Relaxed point defects in WO3 (P21/c)

Each is one defect in a periodic cell, named by the atoms that it adds and removes. Nearby atoms may have rearranged, and its site needn't be the most stable one. Unless it was free, the lattice is the bulk crystal's, which may come from another functional.

One interstitial C atom (CO48W16), loosely relaxed in r2SCAN:
65
Lattice="0 -10.3865 0 10.57 0 0.0106 5.0921 -5.1933 7.7446" pbc="T T T"
O 3.996 -6.813 0.025
O 4.044 -1.664 0.022
O 9.271 -1.582 0.043
O 9.342 -6.865 0.079
O 7.695 -5.258 1.537
O 2.435 -10.626 1.553
W 1.277 -9.218 1.609
W 6.495 -9.184 1.639
W 1.232 -3.982 1.636
W 6.433 -3.839 1.642
O 7.669 -10.608 1.704
O 4.987 -10.202 1.704
O 2.437 -5.399 1.687
O 5.021 -4.99 1.715
O 10.312 -5.034 1.708
O 10.272 -10.127 1.761
O 2.844 -8.07 2.057
O 8.092 -8.045 2.105
O 5.491 -7.6 2.114
W 8.946 -6.458 2.137
O 2.773 -2.81 2.13
O 8.038 -2.789 2.136
O 10.713 -2.401 2.111
W 3.867 -11.752 2.213
W 9.187 -11.751 2.189
W 3.911 -6.583 2.168
O 5.457 -2.332 2.251
C 11.027 -7.314 2.58
O 11.572 -6.762 3.478
O 11.853 -9.485 3.819
O 6.503 -9.413 3.8
O 6.537 -4.249 3.806
O 11.8 -4.134 3.791
O 3.763 -11.353 3.916
O 9.154 -11.413 3.914
O 3.884 -6.269 3.897
O 8.931 -6.165 3.861
O 4.886 -13.225 5.484
W 6.472 -9.064 5.521
W 11.708 -9.037 5.518
O 10.174 -8.044 5.473
W 11.751 -3.859 5.52
W 6.424 -3.825 5.506
O 10.18 -13.24 5.573
O 7.58 -12.821 5.56
O 12.869 -12.817 5.619
O 4.911 -8.05 5.583
O 12.898 -7.685 5.625
O 7.579 -7.629 5.572
O 10.606 -5.442 5.932
O 5.336 -10.641 5.992
O 10.635 -10.623 6.028
O 7.941 -10.253 6.006
O 5.341 -5.416 6.011
O 13.209 -5.083 5.963
W 9.146 -11.667 6.05
W 14.39 -11.633 6.103
W 14.432 -6.475 6.057
W 9.094 -6.438 6.066
O 7.925 -5.044 6.107
O 13.215 -10.258 6.153
O 11.649 -14.057 7.655
O 6.295 -13.902 7.678
O 6.385 -8.84 7.657
O 11.534 -8.698 7.671

One interstitial C atom (CO48W16, charge +1, atomic moments summing to 0.9 μB), loosely relaxed in r2SCAN:
65
Lattice="0 -10.3865 0 10.57 0 0.0106 5.0921 -5.1933 7.7446" pbc="T T T"
O 3.997 -6.806 0.031
O 4.059 -1.641 0.032
O 9.284 -1.581 0.045
O 9.36 -6.851 0.091
O 2.392 -10.66 1.545
O 7.597 -5.333 1.534
W 1.274 -9.246 1.62
W 6.513 -9.209 1.644
W 1.24 -4.004 1.637
O 7.672 -10.62 1.701
O 4.967 -10.164 1.716
O 2.428 -5.407 1.683
O 10.292 -5.016 1.708
O 4.989 -4.946 1.717
W 6.394 -3.812 1.658
O 10.266 -10.128 1.761
O 2.853 -8.084 2.058
O 8.108 -8.032 2.098
O 5.52 -7.56 2.112
W 8.904 -6.421 2.113
O 2.803 -2.817 2.124
O 8.068 -2.834 2.114
O 10.757 -2.382 2.114
W 9.203 -11.793 2.182
W 3.855 -11.743 2.206
W 3.939 -6.616 2.157
O 5.477 -2.294 2.258
C 11.03 -7.321 2.614
O 11.551 -6.762 3.49
O 11.85 -9.477 3.814
O 6.51 -9.399 3.79
O 8.922 -6.142 3.843
O 6.532 -4.238 3.794
O 11.806 -4.133 3.787
O 9.151 -11.438 3.901
O 3.751 -11.347 3.905
O 3.871 -6.282 3.879
O 4.892 -13.218 5.495
W 6.475 -9.055 5.513
W 11.709 -9.045 5.526
O 10.183 -8.041 5.486
W 11.755 -3.853 5.518
W 6.424 -3.827 5.498
O 10.188 -13.238 5.576
O 7.584 -12.829 5.568
O 12.88 -12.823 5.624
O 4.918 -8.045 5.576
O 12.898 -7.69 5.624
O 7.59 -7.63 5.572
O 10.607 -5.438 5.921
O 5.339 -10.633 5.984
O 10.634 -10.624 6.025
O 7.943 -10.257 5.999
O 5.336 -5.412 6
O 13.208 -5.089 5.967
W 9.142 -11.666 6.053
W 14.4 -11.627 6.111
W 14.431 -6.473 6.059
W 9.096 -6.429 6.07
O 7.918 -5.046 6.109
O 13.212 -10.262 6.154
O 11.657 -14.069 7.665
O 6.295 -13.918 7.697
O 6.39 -8.84 7.665
O 11.536 -8.69 7.688

One interstitial C atom (CO48W16, charge +3, atomic moments summing to 0.9 μB), loosely relaxed in r2SCAN:
65
Lattice="0 -10.3865 0 10.57 0 0.0106 5.0921 -5.1933 7.7446" pbc="T T T"
O 1.23 -8.82 0.021
O 1.53 -3.521 0.01
O 4.02 -1.637 0.049
O 4.122 -6.769 0.067
O 9.34 -1.561 0.081
O 9.1 -6.924 0.201
O 7.37 -5.396 1.487
O 2.319 -10.771 1.625
O 4.862 -10.046 1.648
O 10.55 -5.133 1.581
O 7.607 -10.741 1.699
W 1.304 -9.294 1.702
W 6.564 -9.295 1.659
O 2.501 -5.42 1.702
W 1.641 -3.827 1.721
W 6.329 -3.755 1.669
O 10.289 -10.158 1.824
O 4.934 -4.87 1.814
C 10.576 -6.313 1.918
O 2.966 -8.151 2.058
W 8.488 -6.616 2.14
O 8.102 -2.925 2.056
O 5.646 -7.532 2.162
W 4.022 -6.684 2.187
O 10.797 -2.491 2.153
W 9.248 -1.517 2.176
W 3.977 -11.554 2.28
O 11.272 -7.25 2.251
O 3.026 -2.82 2.297
O 5.533 -2.158 2.278
O 8.1 -8.333 2.413
O 11.881 -9.35 3.794
O 8.878 -6.07 3.753
O 11.816 -4.245 3.777
O 6.506 -4.121 3.811
O 9.131 -11.541 3.882
O 6.356 -9.549 3.854
O 3.886 -6.362 3.904
O 3.847 -11.197 3.973
O 10.174 -7.953 5.418
W 6.532 -9.125 5.548
W 11.671 -8.962 5.516
O 7.604 -7.676 5.486
W 11.839 -3.918 5.51
W 6.408 -3.784 5.532
O 10.253 -13.233 5.623
O 4.902 -13.138 5.609
O 12.907 -12.835 5.554
O 7.625 -12.849 5.668
O 4.938 -8.068 5.689
O 12.881 -7.642 5.656
O 10.603 -10.558 5.945
O 7.915 -10.316 6.006
O 5.315 -5.383 5.976
O 10.568 -5.396 5.982
O 13.212 -5.102 5.983
W 9.215 -11.724 6.072
W 14.498 -6.528 6.081
W 9.07 -6.41 6.098
O 7.861 -5.072 6.082
W 14.34 -11.594 6.195
O 5.265 -10.595 6.242
O 13.152 -10.248 6.167
O 11.778 -14.044 7.724
O 11.443 -8.66 7.693

One interstitial C atom (CO48W16, charge +4), loosely relaxed in HSE06:
65
Lattice="0 -10.3865 0 10.57 0 0.0106 5.0921 -5.1933 7.7446" pbc="T T T"
O 4.022 -6.674 0.052
O 4.108 -1.588 0.091
O 9.314 -1.475 0.067
C 10.625 -7.659 0.472
O 2.408 -10.634 1.559
O 7.671 -5.385 1.592
W 6.443 -9.04 1.69
W 1.142 -3.866 1.689
W 6.489 -3.901 1.738
O 7.711 -10.537 1.838
O 5.019 -10.156 1.752
O 10.356 -10.154 1.839
O 10.694 -7.544 1.774
O 2.455 -5.339 1.821
O 10.305 -5.032 1.774
O 5.059 -4.938 1.836
O 2.738 -8.005 2.033
O 5.468 -7.524 2.044
W 3.98 -1.425 2.031
W 11.922 -9.338 2.093
O 8.114 -7.926 2.108
O 2.849 -2.781 2.099
O 8.103 -2.83 2.082
O 10.766 -2.368 2.055
W 9.075 -11.688 2.184
W 3.8 -6.508 2.176
W 9.005 -6.39 2.264
O 5.524 -2.333 2.292
O 3.711 -11.271 3.823
O 6.555 -9.242 3.826
O 6.688 -4.209 3.794
O 11.827 -4.078 3.832
O 9.191 -11.502 3.912
O 11.916 -9.379 3.879
O 3.87 -6.356 3.91
O 9.029 -6.123 3.97
O 4.943 -13.156 5.291
W 6.414 -3.75 5.463
W 3.829 -11.478 5.65
W 6.669 -9.073 5.557
O 10.227 -7.941 5.564
W 11.93 -3.911 5.569
O 10.265 -13.208 5.7
O 7.605 -12.797 5.668
O 12.952 -12.795 5.682
O 4.992 -8.007 5.711
O 12.91 -7.645 5.705
O 7.64 -7.536 5.671
W 11.663 -8.918 5.773
O 5.356 -10.583 5.852
O 8.004 -10.218 5.921
O 13.247 -5.083 5.928
O 10.663 -10.556 5.989
O 10.584 -5.363 5.952
O 5.368 -5.321 5.987
W 9.265 -11.759 6.062
W 4.017 -6.537 6.072
W 9.053 -6.272 6.113
O 13.269 -10.224 6.17
O 7.907 -4.937 6.26
O 11.722 -14.09 7.709
O 5.988 -13.672 7.737
O 14.796 -12.182 7.672
O 6.423 -8.918 7.708
O 11.573 -8.746 7.735

One interstitial C atom (CO48W16, charge +3, atomic moments summing to 1 μB), loosely relaxed in HSE06:
65
Lattice="0 -10.3865 0 10.57 0 0.0106 5.0921 -5.1933 7.7446" pbc="T T T"
O 4.084 -1.546 0.043
O 4.019 -6.685 0.061
O 9.307 -1.488 0.067
C 10.634 -7.661 0.47
O 7.686 -5.387 1.548
O 2.376 -10.597 1.607
W 6.49 -9.093 1.687
W 1.179 -3.91 1.678
O 7.709 -10.564 1.826
O 5.011 -10.143 1.762
O 10.32 -10.145 1.836
O 10.707 -7.546 1.777
O 2.475 -5.332 1.81
O 5.067 -4.953 1.84
O 10.326 -5.038 1.775
W 6.45 -3.867 1.851
W 3.932 -1.383 1.974
O 2.722 -7.992 2.072
O 8.111 -7.952 2.085
O 5.459 -7.549 2.053
O 2.836 -2.765 2.057
O 8.126 -2.847 2.107
O 10.775 -2.374 2.054
W 9.124 -11.733 2.191
W 11.872 -9.318 2.163
W 3.835 -6.555 2.183
W 8.978 -6.387 2.214
O 5.514 -2.316 2.203
O 3.733 -11.308 3.835
O 6.546 -9.265 3.819
O 6.665 -4.189 3.806
O 11.854 -4.053 3.822
O 9.201 -11.514 3.916
O 11.865 -9.36 3.913
O 3.899 -6.335 3.911
O 8.998 -6.12 3.925
O 4.952 -13.152 5.319
W 6.657 -9.077 5.55
W 6.435 -3.752 5.508
W 3.839 -11.482 5.627
O 10.211 -7.93 5.587
O 7.632 -7.558 5.641
W 11.927 -3.897 5.562
O 10.274 -13.2 5.695
O 7.614 -12.799 5.679
O 12.959 -12.803 5.724
O 4.992 -7.997 5.7
O 12.921 -7.624 5.688
O 5.353 -10.571 5.883
O 7.995 -10.234 5.918
W 11.69 -8.887 5.922
O 10.587 -5.348 5.904
O 13.24 -5.087 5.928
O 10.647 -10.551 6.011
O 5.356 -5.311 6.016
W 9.277 -11.736 6.073
O 13.247 -10.219 6.119
W 4.01 -6.526 6.072
W 9.086 -6.306 6.05
O 7.896 -4.964 6.183
O 11.713 -14.117 7.705
O 5.997 -13.668 7.729
O 14.803 -12.17 7.686
O 6.422 -8.927 7.696
O 11.607 -8.714 7.749

One interstitial C atom (CO48W16, charge +2), loosely relaxed in HSE06:
65
Lattice="0 -10.3865 0 10.57 0 0.0106 5.0921 -5.1933 7.7446" pbc="T T T"
O 4.141 -6.744 0.045
O 1.503 -3.631 0.014
O 4.001 -1.597 0.057
O 9.344 -1.518 0.073
O 9.017 -6.892 0.164
O 7.519 -5.266 1.497
W 6.574 -9.311 1.644
W 6.357 -3.758 1.642
O 2.354 -10.672 1.684
O 7.632 -10.733 1.712
O 4.905 -10.076 1.699
W 1.276 -9.215 1.692
O 2.602 -5.405 1.731
O 10.606 -5.181 1.696
W 1.61 -3.917 1.717
O 10.311 -10.143 1.824
O 5.003 -4.902 1.792
O 3.029 -8.132 2.029
C 10.462 -6.389 1.987
O 5.732 -7.517 2.107
O 8.087 -2.854 2.064
O 10.79 -2.505 2.111
O 11.301 -7.288 2.155
W 4.079 -6.701 2.179
W 8.458 -6.621 2.213
W 9.279 -1.509 2.175
W 3.94 -11.579 2.284
O 2.944 -2.785 2.263
O 5.495 -2.193 2.253
O 8.141 -8.364 2.354
O 11.869 -9.293 3.795
O 11.817 -4.226 3.784
O 6.495 -4.09 3.813
O 9.182 -11.541 3.878
O 6.367 -9.501 3.862
O 3.961 -6.401 3.892
O 8.741 -6.149 3.858
O 3.835 -11.249 3.976
O 10.185 -7.922 5.437
W 11.673 -8.942 5.51
W 11.816 -3.916 5.511
W 6.406 -3.769 5.528
O 10.276 -13.208 5.621
O 4.921 -13.112 5.625
O 12.917 -12.866 5.56
W 6.492 -9.144 5.565
O 7.604 -7.728 5.583
O 7.657 -12.876 5.664
O 4.946 -8.052 5.714
O 12.904 -7.654 5.667
O 10.575 -10.52 5.924
O 10.515 -5.374 5.944
O 13.183 -5.137 5.942
O 7.88 -10.365 5.979
O 5.288 -5.354 5.955
W 9.212 -11.702 6.06
O 13.11 -10.259 6.133
W 14.492 -6.509 6.079
W 9.037 -6.408 6.102
O 7.814 -5.092 6.095
W 14.303 -11.595 6.208
O 5.225 -10.579 6.236
O 11.766 -14.119 7.697
O 6.324 -14.025 7.743
O 11.449 -8.652 7.675

One interstitial C atom (CO48W16), loosely relaxed in HSE06:
65
Lattice="0 -10.3865 0 10.57 0 0.0106 5.0921 -5.1933 7.7446" pbc="T T T"
O 3.981 -6.755 0.024
O 4.045 -1.627 0.015
O 9.262 -1.516 0.042
O 9.366 -6.835 0.082
O 2.454 -10.598 1.598
W 1.267 -9.211 1.618
W 6.488 -9.185 1.635
O 7.698 -5.249 1.582
W 1.23 -3.988 1.637
W 6.417 -3.842 1.639
O 5.008 -10.221 1.734
O 2.454 -5.381 1.738
O 10.329 -5.053 1.722
O 5.033 -5.005 1.735
O 7.691 -10.58 1.757
O 10.288 -10.132 1.791
O 2.817 -8.041 2.031
O 8.08 -8.016 2.065
O 5.474 -7.62 2.066
W 8.949 -6.452 2.133
O 2.751 -2.791 2.105
O 8.015 -2.764 2.1
O 10.691 -2.42 2.058
W 9.178 -11.762 2.189
W 3.844 -11.747 2.209
W 3.905 -6.584 2.17
O 5.436 -2.352 2.205
C 11.059 -7.292 2.595
O 11.599 -6.743 3.464
O 6.482 -9.357 3.801
O 11.859 -9.449 3.819
O 6.529 -4.205 3.803
O 11.78 -4.089 3.795
O 9.177 -11.472 3.911
O 3.757 -11.405 3.917
O 3.901 -6.323 3.894
O 8.943 -6.207 3.86
O 4.91 -13.204 5.515
W 6.463 -9.056 5.518
W 11.717 -9.038 5.521
O 10.203 -8.017 5.489
W 11.743 -3.854 5.52
W 6.432 -3.827 5.505
O 10.199 -13.223 5.614
O 7.609 -12.854 5.584
O 4.929 -8.033 5.629
O 7.606 -7.663 5.601
O 12.92 -7.709 5.648
O 12.898 -12.856 5.659
O 10.581 -5.417 5.912
O 13.185 -5.112 5.923
O 5.314 -10.62 5.965
O 10.615 -10.603 6
O 7.917 -10.286 5.956
O 5.319 -5.396 5.983
W 9.141 -11.656 6.052
W 14.399 -11.637 6.105
O 13.191 -10.294 6.123
W 14.426 -6.462 6.06
W 9.098 -6.439 6.058
O 7.892 -5.076 6.075
O 11.656 -14.121 7.653
O 6.287 -13.931 7.684
O 6.406 -8.903 7.66
O 11.529 -8.746 7.666

One interstitial C atom (CO48W16, charge +1, atomic moments summing to 0.9 μB), loosely relaxed in HSE06:
65
Lattice="0 -10.3865 0 10.57 0 0.0106 5.0921 -5.1933 7.7446" pbc="T T T"
O 3.984 -6.745 0.03
O 4.065 -1.608 0.021
O 9.268 -1.52 0.043
O 9.388 -6.822 0.094
O 2.407 -10.633 1.571
W 1.26 -9.244 1.633
W 6.516 -9.221 1.641
O 7.598 -5.325 1.576
W 1.245 -4.015 1.635
O 4.981 -10.174 1.74
O 2.443 -5.385 1.725
O 4.993 -4.953 1.742
O 10.306 -5.036 1.723
W 6.377 -3.817 1.656
O 7.68 -10.611 1.75
O 10.273 -10.131 1.793
O 2.829 -8.055 2.037
O 8.099 -8.015 2.058
O 5.507 -7.572 2.065
W 8.908 -6.418 2.108
O 2.792 -2.797 2.092
O 8.059 -2.827 2.085
O 10.744 -2.396 2.061
W 9.199 -11.812 2.18
W 3.849 -11.742 2.203
W 3.939 -6.627 2.159
O 5.473 -2.295 2.217
C 11.064 -7.309 2.651
O 11.579 -6.744 3.506
O 11.863 -9.453 3.819
O 6.49 -9.339 3.788
O 8.931 -6.182 3.836
O 6.527 -4.193 3.796
O 11.788 -4.088 3.787
O 9.169 -11.502 3.895
O 3.745 -11.393 3.902
O 3.888 -6.331 3.877
O 4.914 -13.194 5.517
W 6.462 -9.042 5.508
W 11.717 -9.046 5.527
O 10.215 -8.013 5.494
W 6.429 -3.827 5.502
W 11.744 -3.841 5.513
O 10.207 -13.216 5.617
O 7.611 -12.863 5.601
O 4.935 -8.023 5.621
O 7.618 -7.663 5.603
O 12.923 -7.718 5.645
O 12.906 -12.857 5.664
O 7.913 -10.288 5.947
O 10.578 -5.408 5.897
O 13.18 -5.117 5.926
O 5.312 -10.609 5.952
O 10.609 -10.601 5.995
O 5.311 -5.391 5.972
W 9.132 -11.65 6.054
W 14.407 -11.633 6.112
O 13.19 -10.298 6.136
W 14.418 -6.455 6.06
W 9.102 -6.431 6.062
O 7.885 -5.08 6.077
O 11.667 -14.131 7.664
O 6.275 -13.941 7.709
O 6.403 -8.902 7.665
O 11.53 -8.741 7.684

One interstitial S atom (O48SW16), loosely relaxed in r2SCAN:
65
Lattice="0 -10.3865 0 10.57 0 0.0106 5.0921 -5.1933 7.7446" pbc="T T T"
O 4.009 -6.821 0.004
O 9.282 -1.651 0.026
O 9.346 -6.664 0.064
O 4.205 -1.456 0.084
O 2.47 -10.675 1.567
O 10.325 -10.214 1.604
W 1.315 -9.302 1.575
W 6.532 -3.977 1.639
O 7.702 -10.597 1.714
W 6.501 -9.068 1.69
O 2.416 -5.397 1.679
O 7.725 -5.395 1.683
O 5.028 -4.983 1.673
W 1.176 -3.881 1.673
O 5.056 -10.148 1.894
O 10.26 -4.924 1.86
O 8.203 -8.051 2.038
O 2.868 -2.842 1.986
O 2.857 -8.077 2.111
O 10.923 -7.582 2.079
O 5.531 -7.518 2.076
W 3.835 -6.541 2.134
O 10.802 -2.335 2.112
W 3.984 -11.813 2.19
W 9.12 -11.723 2.154
O 8.122 -2.845 2.16
O 5.546 -2.385 2.237
W 9.139 -6.508 2.349
S 11.23 -6.83 3.544
O 11.757 -9.539 3.731
O 6.668 -9.261 3.82
O 6.505 -4.233 3.822
O 11.931 -4.048 3.8
O 3.738 -11.466 3.891
O 9.175 -11.381 3.877
O 3.867 -6.238 3.862
O 8.541 -6.23 3.99
W 11.612 -8.92 5.403
O 4.863 -13.186 5.547
O 7.571 -12.762 5.519
O 4.9 -8.046 5.532
W 6.399 -3.759 5.514
O 10.189 -13.258 5.562
W 6.541 -9.135 5.569
O 12.853 -7.626 5.613
W 11.824 -3.921 5.552
O 12.839 -12.802 5.739
O 9.992 -8.127 5.702
O 10.571 -5.484 5.705
O 5.329 -10.6 5.867
O 7.485 -7.571 5.872
W 9.225 -11.725 6.018
O 10.642 -10.608 5.971
O 7.975 -10.228 6
O 13.174 -10.169 6.006
W 14.505 -6.551 6.042
O 5.331 -5.405 6.012
O 13.206 -5.089 5.982
W 14.317 -11.553 6.092
W 8.995 -6.394 6.111
O 7.932 -4.941 6.164
O 6.377 -13.981 7.64
O 11.581 -14.138 7.673
O 6.267 -8.914 7.674
O 11.655 -8.777 7.682

One interstitial S atom (O48SW16, charge +2), loosely relaxed in r2SCAN:
65
Lattice="0 -10.3865 0 10.57 0 0.0106 5.0921 -5.1933 7.7446" pbc="T T T"
O 4.143 -6.8 0.064
O 9.208 -6.588 0.052
O 9.355 -1.612 0.059
O 3.958 -1.535 0.075
S 1.282 -6.271 0.748
O 7.668 -10.674 1.618
W 1.284 -9.253 1.692
W 6.541 -9.235 1.652
O 2.376 -5.526 1.657
O 4.953 -4.96 1.736
W 6.444 -3.906 1.689
W 11.619 -3.912 1.69
O 2.341 -10.68 1.762
O 5 -10.163 1.755
O 10.272 -10.109 1.771
O 11.019 -7.16 1.799
O 7.512 -5.496 1.857
O 8.228 -8.094 2.04
O 10.005 -4.76 1.957
O 2.923 -8.065 2.088
O 2.812 -2.9 2.107
O 8.112 -2.873 2.122
O 5.509 -2.34 2.106
W 9.145 -11.769 2.189
W 4.093 -6.675 2.224
W 8.996 -6.469 2.183
O 10.789 -2.308 2.205
W 3.872 -1.457 2.165
O 5.644 -7.572 2.28
O 11.704 -9.142 3.743
O 6.628 -9.422 3.809
O 11.841 -4.241 3.808
O 6.458 -4.111 3.815
O 3.851 -11.486 3.884
O 9.064 -11.394 3.894
O 9.18 -6.375 3.922
O 3.876 -6.233 3.901
O 10.199 -13.225 5.528
W 6.469 -9.011 5.51
W 11.713 -8.951 5.518
O 4.914 -8.035 5.509
W 6.433 -3.787 5.546
W 11.745 -3.835 5.522
O 7.588 -12.785 5.641
O 12.866 -12.8 5.6
O 7.585 -7.603 5.615
O 12.849 -7.568 5.632
O 4.891 -13.205 5.675
O 10.158 -8.043 5.696
O 5.334 -10.598 5.945
O 10.654 -10.607 5.915
O 13.216 -10.181 5.886
W 14.374 -11.572 6.037
O 5.388 -5.426 5.984
O 10.656 -5.43 6.011
O 7.977 -5.005 5.959
W 9.161 -11.617 6.083
O 7.945 -10.237 6.139
W 9.121 -6.393 6.083
W 14.45 -6.417 6.087
O 13.271 -5.025 6.061
O 6.426 -14.138 7.702
O 11.631 -14.006 7.697
O 11.692 -8.889 7.704
O 6.288 -8.723 7.721

One interstitial S atom (O48SW16, charge +4), loosely relaxed in r2SCAN:
65
Lattice="0 -10.3865 0 10.57 0 0.0106 5.0921 -5.1933 7.7446" pbc="T T T"
O 1.049 -8.557 0.021
O 3.972 -6.746 0.06
O 4.05 -1.638 0.086
O 9.291 -1.527 0.077
S 0.562 -7.113 0.328
O 2.348 -10.685 1.567
O 7.663 -5.44 1.565
O 4.981 -10.151 1.696
W 6.432 -9.056 1.694
O 10.259 -4.963 1.73
W 6.505 -3.94 1.724
W 1.137 -3.846 1.703
O 7.666 -10.575 1.806
O 10.284 -10.109 1.823
O 2.424 -5.359 1.817
O 5.04 -4.944 1.766
O 10.829 -7.408 1.876
W 3.99 -1.445 2.034
W 11.881 -9.361 2.068
O 2.772 -8.039 2.117
O 5.484 -7.519 2.082
O 8.114 -2.865 2.136
O 10.78 -2.321 2.095
W 9.06 -11.698 2.191
O 8.138 -7.975 2.175
W 3.794 -6.519 2.191
O 2.858 -2.809 2.152
W 9.024 -6.437 2.255
O 5.537 -2.343 2.281
O 3.733 -11.248 3.816
O 6.524 -9.304 3.823
O 6.644 -4.281 3.772
O 11.8 -4.131 3.838
O 9.178 -11.453 3.922
O 11.859 -9.422 3.877
O 3.89 -6.295 3.926
O 9.069 -6.101 3.956
O 4.93 -13.19 5.332
O 10.169 -7.978 5.548
W 6.416 -3.786 5.452
O 7.582 -12.792 5.598
O 12.907 -12.766 5.631
W 6.645 -9.08 5.559
O 12.861 -7.605 5.645
O 7.602 -7.526 5.612
W 11.907 -3.92 5.579
O 10.233 -13.234 5.677
W 3.792 -11.474 5.655
O 4.946 -8.04 5.69
W 11.649 -8.914 5.757
O 5.361 -10.618 5.874
O 10.663 -10.582 6.05
O 7.999 -10.209 5.962
O 5.391 -5.364 6.029
O 10.611 -5.406 6.002
O 13.266 -5.051 5.966
W 9.248 -11.761 6.066
W 4.002 -6.539 6.076
W 9.056 -6.304 6.106
O 13.272 -10.174 6.159
O 7.936 -4.934 6.228
O 11.725 -14.037 7.711
O 14.73 -12.181 7.662
O 6.426 -8.866 7.713
O 11.615 -8.722 7.723

One interstitial S atom (O48SW16, charge +1, atomic moments summing to 0.7 μB), loosely relaxed in r2SCAN:
65
Lattice="0 -10.3865 0 10.57 0 0.0106 5.0921 -5.1933 7.7446" pbc="T T T"
O 3.978 -6.833 0.024
O 9.28 -1.626 0.036
O 9.398 -6.751 0.076
O 4.21 -1.552 0.054
O 2.451 -10.678 1.529
W 1.325 -9.302 1.603
O 7.674 -5.375 1.594
W 1.175 -3.852 1.647
O 7.699 -10.581 1.729
O 10.319 -10.177 1.697
W 6.493 -9.076 1.672
O 2.398 -5.388 1.691
O 5.006 -4.959 1.697
W 6.489 -3.931 1.654
O 5.027 -10.149 1.84
O 10.231 -4.887 1.756
O 8.137 -8 2.023
O 2.861 -2.825 2.021
O 2.802 -8.05 2.125
O 5.488 -7.526 2.069
W 3.834 -6.537 2.144
O 8.113 -2.842 2.144
O 10.798 -2.315 2.096
W 3.977 -11.796 2.206
W 9.114 -11.716 2.171
O 10.817 -7.595 2.194
W 9.06 -6.439 2.28
O 5.54 -2.355 2.281
S 11.245 -6.653 3.426
O 11.837 -9.465 3.807
O 6.629 -9.286 3.8
O 6.531 -4.252 3.819
O 11.888 -4.092 3.785
O 3.741 -11.428 3.901
O 9.167 -11.417 3.898
O 3.863 -6.237 3.873
O 8.546 -6.194 3.943
O 4.877 -13.229 5.513
O 7.575 -12.808 5.549
W 6.546 -9.132 5.546
W 11.69 -9.035 5.52
O 10.149 -8.058 5.483
W 11.831 -3.914 5.546
W 6.409 -3.805 5.516
O 10.199 -13.253 5.579
O 4.922 -8.054 5.558
O 12.876 -7.67 5.604
O 12.864 -12.815 5.704
O 10.58 -5.466 5.719
O 7.564 -7.617 5.802
O 5.353 -10.629 5.894
W 9.2 -11.746 6.04
O 10.641 -10.633 6.037
O 7.963 -10.263 5.982
W 14.497 -6.555 6.05
O 5.344 -5.427 6.012
O 13.206 -5.102 5.969
W 14.379 -11.607 6.111
O 13.219 -10.227 6.131
W 9.03 -6.404 6.098
O 7.936 -4.984 6.2
O 11.592 -14.127 7.66
O 6.349 -13.969 7.679
O 6.318 -8.87 7.655
O 11.596 -8.74 7.692

One interstitial S atom (O48SW16, charge +3, atomic moments summing to 1 μB), loosely relaxed in r2SCAN:
65
Lattice="0 -10.3865 0 10.57 0 0.0106 5.0921 -5.1933 7.7446" pbc="T T T"
O 1.05 -8.551 0.023
O 4.037 -1.627 0.046
O 3.975 -6.746 0.067
O 9.285 -1.531 0.078
S 0.569 -7.117 0.332
O 7.666 -5.442 1.547
O 2.335 -10.652 1.616
O 4.976 -10.135 1.685
W 6.454 -9.074 1.692
O 10.273 -4.964 1.722
W 1.153 -3.864 1.695
O 7.658 -10.597 1.8
O 10.262 -10.109 1.824
O 2.431 -5.36 1.814
O 5.036 -4.947 1.778
W 6.47 -3.901 1.79
O 10.847 -7.407 1.893
W 3.946 -1.408 1.984
W 11.846 -9.339 2.121
O 2.78 -8.037 2.131
O 5.488 -7.529 2.09
O 2.844 -2.797 2.126
O 10.778 -2.329 2.095
W 9.08 -11.72 2.197
O 8.14 -8.002 2.163
W 3.814 -6.538 2.196
W 8.995 -6.433 2.216
O 8.129 -2.878 2.154
O 5.527 -2.327 2.201
O 3.782 -11.285 3.824
O 6.506 -9.333 3.819
O 6.632 -4.269 3.786
O 11.809 -4.122 3.83
O 9.177 -11.456 3.927
O 11.824 -9.396 3.9
O 3.901 -6.284 3.93
O 9.05 -6.097 3.92
O 4.937 -13.2 5.35
W 6.44 -3.798 5.48
O 7.591 -12.794 5.614
O 12.91 -12.771 5.645
W 3.813 -11.492 5.637
W 6.626 -9.078 5.553
O 10.159 -7.981 5.572
O 12.872 -7.589 5.65
O 7.59 -7.542 5.576
W 11.895 -3.904 5.573
O 10.236 -13.226 5.671
O 4.943 -8.034 5.684
O 5.371 -10.619 5.909
W 11.682 -8.907 5.855
O 7.997 -10.212 5.963
W 9.089 -6.342 6.05
O 5.385 -5.363 6.047
O 10.622 -5.402 5.976
O 13.264 -5.047 5.968
W 9.247 -11.739 6.072
O 10.657 -10.584 6.063
O 13.267 -10.178 6.099
W 14.561 -6.526 6.087
O 7.933 -4.962 6.175
O 11.726 -14.045 7.707
O 14.729 -12.175 7.696
O 6.435 -8.861 7.704
O 11.631 -8.704 7.732
